Relaxed structures from a DFT study of As on Si's site at the extrinsic stacking fault on (111) in Si (Fd-3m)

They can include metastable forms, forms that only their symmetry keeps from distorting, and reference structures, such as a clean host or a free molecule. Many lattices were held, and may come from another functional. Learned potentials proposed many of the starting structures, and made any amorphous part.

A periodic cell with the fault and a point defect at one site (1 As and 239 Si atoms), relaxed in r2SCAN:
240
Lattice="11.54 -6.6626 0 0 13.3252 0 0 0 31.4439" pbc="T T T"
Si 9.617 -3.329 2.336
Si 3.847 -0.069 2.318
Si 7.7 -0.004 2.335
Si 11.538 -0.001 2.336
Si 9.616 3.333 2.336
Si 1.863 3.366 2.318
Si 5.83 3.366 2.317
Si 3.847 6.671 2.335
Si 7.695 6.662 2.336
Si 11.533 6.658 2.336
Si 1.925 9.993 2.336
Si 5.769 9.993 2.336
Si 11.528 -4.455 3.134
Si 7.694 -4.442 3.126
Si 5.788 -1.114 3.133
Si 9.621 -1.113 3.127
As 3.847 2.221 3.121
Si 7.706 2.208 3.134
Si 9.613 5.55 3.127
Si 1.929 5.57 3.134
Si 5.765 5.57 3.134
Si 0 8.883 3.126
Si 3.847 8.888 3.127
Si 1.905 12.21 3.134
Si 7.693 -4.442 5.48
Si 11.533 -4.438 5.485
Si 5.771 -1.118 5.485
Si 9.615 -1.109 5.481
Si 3.847 2.22 5.545
Si 7.7 2.224 5.485
Si 1.917 5.557 5.485
Si 5.776 5.556 5.485
Si 9.618 5.553 5.481
Si 0 8.884 5.48
Si 3.847 8.882 5.481
Si 1.923 12.207 5.485
Si 7.696 -2.223 6.266
Si 11.537 -2.219 6.269
Si 1.907 1.101 6.263
Si 5.786 1.101 6.263
Si 9.621 1.109 6.266
Si 7.696 4.444 6.269
Si 11.537 4.439 6.266
Si 3.846 4.46 6.263
Si 1.923 7.777 6.266
Si 5.771 7.777 6.266
Si 9.613 7.772 6.266
Si 3.847 11.101 6.268
Si 9.616 -5.552 8.621
Si 7.693 -2.222 8.621
Si 11.539 -2.22 8.622
Si 1.927 1.112 8.621
Si 5.767 1.112 8.622
Si 9.618 1.111 8.621
Si 3.847 4.438 8.622
Si 7.695 4.442 8.623
Si 1.923 7.773 8.621
Si 5.771 7.773 8.621
Si 0 11.103 8.621
Si 3.847 11.103 8.622
Si 5.77 -3.332 9.405
Si 9.616 -3.331 9.405
Si 0 0 9.401
Si 3.847 -0.002 9.404
Si 7.694 -0.001 9.402
Si 1.922 3.332 9.404
Si 5.771 3.332 9.404
Si 9.617 3.331 9.405
Si 0 6.663 9.404
Si 3.847 6.663 9.402
Si 7.694 6.663 9.405
Si 1.923 9.994 9.405
Si 5.771 -3.331 11.758
Si 9.617 -3.332 11.758
Si 0.001 0 11.755
Si 3.847 0 11.758
Si 7.693 0 11.756
Si 1.924 3.331 11.758
Si 5.77 3.331 11.758
Si 9.617 3.331 11.758
Si 0 6.663 11.758
Si 3.847 6.662 11.756
Si 7.694 6.663 11.758
Si 1.923 9.994 11.758
Si 7.694 -4.442 12.546
Si 1.923 -1.11 12.545
Si 5.77 -1.11 12.545
Si 9.616 -1.11 12.544
Si 0 2.221 12.544
Si 3.847 2.221 12.546
Si 7.693 2.221 12.545
Si 1.924 5.552 12.545
Si 5.77 5.552 12.545
Si 9.618 5.552 12.544
Si 0 8.883 12.546
Si 3.847 8.883 12.544
Si 7.694 -4.442 14.919
Si 1.924 -1.11 14.919
Si 5.77 -1.11 14.919
Si 9.617 -1.11 14.918
Si 0 2.221 14.919
Si 3.847 2.221 14.92
Si 7.693 2.221 14.919
Si 1.924 5.552 14.919
Si 5.77 5.552 14.919
Si 9.617 5.552 14.918
Si 0 8.884 14.919
Si 3.847 8.883 14.918
Si 5.77 -3.331 15.707
Si 9.617 -3.331 15.706
Si 0 0 15.707
Si 3.847 0 15.707
Si 7.694 0 15.707
Si 1.923 3.331 15.707
Si 5.77 3.331 15.707
Si 9.617 3.331 15.706
Si 0 6.663 15.706
Si 3.847 6.663 15.707
Si 7.694 6.662 15.706
Si 1.924 9.994 15.706
Si 5.77 -3.331 18.059
Si 9.617 -3.331 18.059
Si 0 0 18.059
Si 3.847 0 18.059
Si 7.693 0 18.059
Si 1.924 3.331 18.059
Si 5.77 3.331 18.06
Si 9.617 3.331 18.059
Si 0 6.663 18.059
Si 3.847 6.663 18.059
Si 7.694 6.662 18.059
Si 1.924 9.994 18.059
Si 9.617 -5.552 18.846
Si 3.847 -2.221 18.846
Si 7.694 -2.221 18.846
Si 1.924 1.11 18.847
Si 5.77 1.11 18.847
Si 9.617 1.111 18.846
Si 0 4.442 18.846
Si 3.847 4.442 18.847
Si 7.694 4.442 18.846
Si 1.924 7.773 18.846
Si 5.77 7.773 18.846
Si 0 11.104 18.846
Si 9.617 -5.552 21.22
Si 3.847 -2.221 21.221
Si 7.693 -2.221 21.22
Si 1.923 1.111 21.221
Si 5.77 1.11 21.222
Si 9.617 1.11 21.22
Si 0 4.442 21.22
Si 3.847 4.442 21.221
Si 7.694 4.442 21.22
Si 1.924 7.773 21.22
Si 5.77 7.773 21.22
Si 0 11.105 21.22
Si 5.77 -3.331 22.009
Si 9.617 -3.331 22.009
Si 0 0 22.009
Si 3.847 0 22.009
Si 7.694 0 22.009
Si 1.923 3.332 22.009
Si 5.77 3.332 22.009
Si 9.617 3.331 22.009
Si 0 6.663 22.009
Si 3.847 6.663 22.009
Si 7.694 6.663 22.009
Si 1.923 9.994 22.009
Si 5.77 -3.331 24.363
Si 9.617 -3.331 24.363
Si 0 0 24.364
Si 3.847 0 24.363
Si 7.694 0 24.364
Si 1.923 3.332 24.363
Si 5.77 3.331 24.363
Si 9.617 3.332 24.363
Si 0 6.663 24.363
Si 3.847 6.663 24.364
Si 7.694 6.663 24.363
Si 1.924 9.994 24.363
Si 7.693 -4.442 25.146
Si 1.923 -1.111 25.147
Si 5.77 -1.111 25.147
Si 9.617 -1.111 25.148
Si 0 2.221 25.147
Si 3.847 2.221 25.146
Si 7.694 2.221 25.147
Si 1.923 5.553 25.147
Si 5.771 5.553 25.147
Si 9.616 5.552 25.148
Si 0 8.884 25.146
Si 3.847 8.884 25.148
Si 7.694 -4.442 27.501
Si 1.923 -1.111 27.502
Si 5.771 -1.111 27.502
Si 9.617 -1.111 27.504
Si -0.001 2.221 27.502
Si 3.847 2.221 27.502
Si 7.695 2.221 27.502
Si 1.923 5.553 27.502
Si 5.771 5.553 27.502
Si 9.617 5.552 27.504
Si 0 8.884 27.502
Si 3.847 8.884 27.504
Si 9.616 -5.552 28.286
Si 3.847 -2.219 28.288
Si 7.694 -2.222 28.286
Si 1.923 1.11 28.283
Si 5.771 1.11 28.282
Si 9.618 1.111 28.286
Si 0.002 4.441 28.288
Si 3.847 4.442 28.282
Si 7.692 4.441 28.288
Si 1.923 7.774 28.286
Si 5.771 7.774 28.286
Si 0 11.104 28.286
Si 9.615 -5.552 30.641
Si 7.695 -2.222 30.641
Si 11.537 -2.219 30.646
Si 1.918 1.107 30.638
Si 5.776 1.107 30.637
Si 9.619 1.11 30.641
Si 3.847 4.448 30.637
Si 7.697 4.443 30.646
Si 1.923 7.775 30.641
Si 5.771 7.774 30.641
Si -0.001 11.103 30.641
Si 3.847 11.101 30.646
Si 5.772 -3.331 31.427
Si 9.617 -3.333 31.427
Si 3.847 0.006 31.411
Si 7.698 -0.003 31.425
Si 1.929 3.328 31.411
Si 5.765 3.328 31.411
Si 9.617 3.33 31.427
Si 0.002 6.664 31.427
Si 3.847 6.668 31.425
Si 7.692 6.664 31.427
Si 11.536 6.66 31.425
Si 1.922 9.995 31.427

A periodic cell with the fault and a point defect at one site (1 As and 239 Si atoms), relaxed in r2SCAN:
240
Lattice="11.54 -6.6626 0 0 13.3252 0 0 0 31.4439" pbc="T T T"
Si 5.769 -3.331 2.341
Si 9.61 -3.327 2.346
Si 3.854 0.003 2.345
Si 7.693 0 2.34
Si 1.93 3.336 2.346
Si 5.772 3.332 2.341
Si 9.616 3.324 2.346
Si 0 6.661 2.341
Si 3.847 6.663 2.34
Si 7.686 6.666 2.345
Si 1.924 9.986 2.346
Si 0 0 2.406
Si 7.69 -4.44 3.128
Si 1.94 -1.119 3.123
Si 5.774 -1.112 3.126
Si 9.616 -1.106 3.126
Si 0 2.239 3.123
Si 3.85 2.223 3.128
Si 7.69 2.219 3.127
Si 9.601 5.543 3.123
Si 1.924 5.557 3.126
Si 5.766 5.551 3.126
Si 0 8.88 3.128
Si 3.85 8.881 3.126
Si 7.692 -4.441 5.482
Si 1.92 -1.108 5.482
Si 5.771 -1.11 5.481
Si 9.616 -1.11 5.481
Si 0.001 2.217 5.481
Si 3.849 2.222 5.482
Si 7.693 2.22 5.481
Si 1.925 5.553 5.481
Si 5.769 5.553 5.481
Si 9.621 5.554 5.482
Si 0 8.882 5.482
Si 3.847 8.882 5.481
Si 9.616 -5.551 6.264
Si 3.848 -2.221 6.262
Si 7.693 -2.221 6.265
Si 1.925 1.112 6.264
Si 5.771 1.11 6.265
Si 9.617 1.11 6.265
Si 0 4.443 6.261
Si 3.847 4.442 6.265
Si 7.693 4.442 6.262
Si 1.923 7.773 6.265
Si 5.77 7.773 6.265
Si 0.001 11.103 6.265
Si 9.617 -5.552 8.62
Si 3.846 -2.22 8.618
Si 7.694 -2.22 8.62
Si 1.923 1.111 8.62
Si 5.77 1.11 8.62
Si 9.617 1.111 8.62
Si 0 4.441 8.618
Si 3.847 4.442 8.62
Si 7.694 4.442 8.618
Si 1.924 7.773 8.62
Si 5.77 7.773 8.62
Si 0 11.105 8.621
Si 5.77 -3.331 9.402
Si 9.617 -3.331 9.403
Si 0 0 9.404
Si 3.847 0 9.404
Si 7.694 0 9.404
Si 1.923 3.332 9.403
Si 5.771 3.332 9.402
Si 9.617 3.332 9.403
Si 0 6.662 9.402
Si 3.847 6.663 9.404
Si 7.694 6.662 9.403
Si 1.924 9.994 9.404
Si 5.77 -3.331 11.757
Si 9.617 -3.331 11.757
Si 0 0 11.758
Si 3.847 0 11.758
Si 7.693 0 11.758
Si 1.923 3.332 11.757
Si 5.77 3.332 11.757
Si 9.617 3.331 11.758
Si 0 6.663 11.757
Si 3.847 6.663 11.758
Si 7.693 6.663 11.757
Si 1.924 9.994 11.758
Si 7.694 -4.442 12.545
Si 1.923 -1.11 12.546
Si 5.77 -1.111 12.545
Si 9.617 -1.11 12.545
Si 0 2.221 12.545
Si 3.847 2.221 12.545
Si 7.693 2.221 12.545
Si 1.923 5.552 12.545
Si 5.77 5.552 12.545
Si 9.617 5.552 12.546
Si 0 8.884 12.545
Si 3.847 8.884 12.546
Si 7.693 -4.441 14.919
Si 1.923 -1.11 14.92
Si 5.77 -1.11 14.92
Si 9.617 -1.11 14.919
Si 0 2.221 14.92
Si 3.847 2.221 14.919
Si 7.693 2.221 14.919
Si 1.923 5.552 14.919
Si 5.77 5.552 14.919
Si 9.617 5.552 14.92
Si 0 8.884 14.919
Si 3.847 8.884 14.92
Si 5.77 -3.331 15.707
Si 9.617 -3.331 15.707
Si 0 0 15.708
Si 3.847 0 15.708
Si 7.694 0 15.707
Si 1.923 3.331 15.707
Si 5.77 3.331 15.707
Si 9.617 3.331 15.707
Si 0 6.663 15.707
Si 3.847 6.663 15.707
Si 7.693 6.663 15.707
Si 1.923 9.994 15.708
Si 5.77 -3.331 18.06
Si 9.617 -3.331 18.059
Si 0 0 18.06
Si 3.847 0 18.06
Si 7.694 0 18.059
Si 1.924 3.331 18.06
Si 5.77 3.332 18.06
Si 9.617 3.331 18.06
Si 0 6.662 18.059
Si 3.847 6.663 18.059
Si 7.693 6.663 18.06
Si 1.924 9.994 18.06
Si 9.617 -5.552 18.847
Si 3.847 -2.221 18.848
Si 7.693 -2.221 18.847
Si 1.923 1.11 18.847
Si 5.77 1.111 18.847
Si 9.617 1.11 18.847
Si 0 4.442 18.847
Si 3.847 4.442 18.847
Si 7.693 4.442 18.847
Si 1.923 7.773 18.847
Si 5.77 7.773 18.847
Si 0 11.104 18.847
Si 9.616 -5.552 21.221
Si 3.847 -2.221 21.222
Si 7.693 -2.221 21.221
Si 1.924 1.111 21.221
Si 5.771 1.111 21.221
Si 9.617 1.11 21.221
Si 0 4.442 21.221
Si 3.847 4.442 21.221
Si 7.693 4.442 21.221
Si 1.924 7.773 21.221
Si 5.77 7.773 21.221
Si 0 11.104 21.221
Si 5.771 -3.331 22.01
Si 9.616 -3.331 22.009
Si 0 0 22.008
Si 3.847 0 22.009
Si 7.694 0 22.008
Si 1.924 3.332 22.009
Si 5.77 3.331 22.01
Si 9.617 3.331 22.009
Si 0 6.663 22.01
Si 3.847 6.663 22.009
Si 7.693 6.663 22.009
Si 1.923 9.993 22.009
Si 5.771 -3.332 24.364
Si 9.616 -3.33 24.362
Si 0 0 24.362
Si 3.848 0 24.363
Si 7.694 0 24.362
Si 1.924 3.332 24.363
Si 5.77 3.331 24.364
Si 9.617 3.33 24.362
Si 0.001 6.663 24.364
Si 3.847 6.662 24.362
Si 7.692 6.663 24.363
Si 1.924 9.993 24.362
Si 7.695 -4.442 25.148
Si 1.924 -1.111 25.142
Si 5.771 -1.11 25.146
Si 9.617 -1.11 25.146
Si 0 2.221 25.142
Si 3.846 2.22 25.147
Si 7.693 2.22 25.146
Si 1.924 5.553 25.146
Si 5.77 5.552 25.146
Si 9.617 5.552 25.142
Si 0 8.885 25.147
Si 3.847 8.883 25.146
Si 7.69 -4.44 27.506
Si 1.93 -1.114 27.496
Si 5.772 -1.111 27.501
Si 9.616 -1.109 27.5
Si 0.001 2.227 27.497
Si 3.85 2.222 27.506
Si 7.693 2.219 27.501
Si 9.611 5.549 27.497
Si 1.924 5.553 27.501
Si 5.769 5.551 27.501
Si 0 8.88 27.505
Si 3.848 8.882 27.5
Si 9.622 -5.555 28.27
Si 3.851 -2.224 28.284
Si 7.695 -2.22 28.286
Si 1.919 1.107 28.27
Si 5.771 1.109 28.286
Si 9.615 1.111 28.286
Si 0 4.447 28.284
Si 3.846 4.443 28.286
Si 7.689 4.439 28.284
Si 1.925 7.773 28.286
Si 5.77 7.771 28.286
Si 0 11.11 28.27
Si 9.557 -5.518 30.621
Si 3.854 -2.225 30.639
Si 7.692 -2.222 30.639
Si 1.984 1.145 30.621
Si 5.77 1.112 30.639
Si 9.619 1.11 30.639
Si 0 4.45 30.638
Si 3.848 4.44 30.64
Si 7.687 4.438 30.638
Si 1.922 7.772 30.639
Si 5.77 7.775 30.639
Si 0 11.035 30.621
Si 5.774 -3.334 31.431
Si 9.622 -3.314 31.438
As 0 0 31.425
Si 3.859 -0.013 31.438
Si 7.694 0 31.43
Si 1.918 3.349 31.439
Si 5.766 3.329 31.431
Si 9.6 3.327 31.438
Si 7.681 6.65 31.438
Si 0 6.667 31.431
Si 3.847 6.662 31.43
Si 1.941 9.99 31.438
